RbCs2OCl (P4/mbm)

RbCs2OCl was built from RbK2OCl (P4/mbm; itself a constructed crystal) by replacing K by Cs.

The geometry is from HSE06 (VASP, 520 eV cutoff) under symmetry constraints. Values from r2SCAN (VASP) and the machine-learned potential MACE-MPA-0+D3(BJ) follow a separate relaxation.

Computing times, on virtual CPUs of a shared Intel Xeon server
Method | k-points | One run
HSE06 (VASP) | 3×3×3 | 7.9 min on 16 CPUs
r2SCAN (VASP) | 4×4×5 | 5.5 min on 2 CPUs
MN15-L (VASP) | 4×4×5 | 33 min on 2 CPUs
mBJ (VASP) | 4×4×5 | 34 min on 1 CPU
RS-DDH (VASP) | 2×2×3 | 3.5 min on 6 CPUs
MACE-MPA-0+D3(BJ) | n/a | under 1 s on 1 CPU
One run is the wall time to compute the 10-atom cell from scratch, at fixed geometry with those k-points, plus any analysis of its bands, orbitals and charges, which differs between methods. One run of RS-DDH (VASP) leaves out the run for its permittivity. Semilocal runs correct the energies, forces and stresses of HSE06 (VASP) for a coarse k-mesh, and a single run's time leaves them out.

A machine-learned potential finds that this structure, once disturbed, distorts and gains at least 20 meV per atom. Optical values are for the mean permittivity over polarisations, from direct transitions, broadened by 0.1 eV or more, and lack excitons, local fields and phonons. They have a k-mesh of their own, which can leave them a few per cent off. For HSE06 they come from its own bands, often on a coarser mesh. The onset of absorption is not the band gap. In tests on known crystals, it was typically 23% too low in PBEsol and 8% too low in r2SCAN, but 9% too high with the hybrid HSE06. They have a k-mesh of their own (6×6×8), which can leave them a few per cent off. In tests on transparent crystals, the index at 589 nm was typically 11% too high in PBEsol and 6% too high in r2SCAN, and 3 or 4% off with the hybrid HSE06. The HSE06 k-mesh is coarse, which can put its gap about 0.05 eV off.

Property | HSE06 | r2SCAN | MACE-MPA-0+D3(BJ)
Band gap (eV) | 1.71 | 0.98 | n/a
Formation energy (eV/atom) | −1.344 | −1.523 | −1.523
Volume per atom (Å³) | 35.69 | 35.13 | 34.69
Onset of strong absorption (10 per μm), in eV | 5.05 | n/a | n/a
Reflectance at 589 nm (%) | 6.6 | 8.1 | n/a
Refractive index at 589 nm | 1.69 | 1.79 | n/a

In HSE06 the gap is direct; the valence edge is mainly O p; the conduction edge is mainly Cs s, Cl s and Rb s. mBJ in the program VASP disagrees on the band gap, giving 2.95 eV. The hybrid RS-DDH in the program VASP disagrees on the band gap, giving 2.82 eV.

At 0 K, PBEsol in the program VASP finds it unstable, with imaginary vibration at the zone centre (down to 44i cm⁻¹).

The crystal is tetragonal, P4/mbm (No. 127), with a = 7.957 Å, c = 5.637 Å. Its sites are O 2b (0, 0, 1/2); Cl 2d (0, 1/2, 0); Cs 4h (0.314, 0.186, 1/2); Rb 2a (0, 0, 0). Cs has 2 Cl at 3.51 and 2 O at 2.90 Å.